Relaxed structures from a DFT study of Ni23B6 (Fm-3m)

They can include metastable forms and reference structures, such as a clean host or a free molecule. Learned potentials proposed many of the starting structures, and made any amorphous part.

A crystal (Ni23B6, net moment 1.7 μB), relaxed in rev-vdW-DF2:
{"group": "Fm-3m", "cell": {"a": 10.391}, "sites": [["B", "24e", 0, 0, 0.2739], ["Ni", "4a", 0, 0, 0], ["Ni", "8c", 0.25, 0.25, 0.25], ["Ni", "32f", 0.1186, 0.1186, 0.3814], ["Ni", "48h", 0, 0.1692, 0.1692]]}
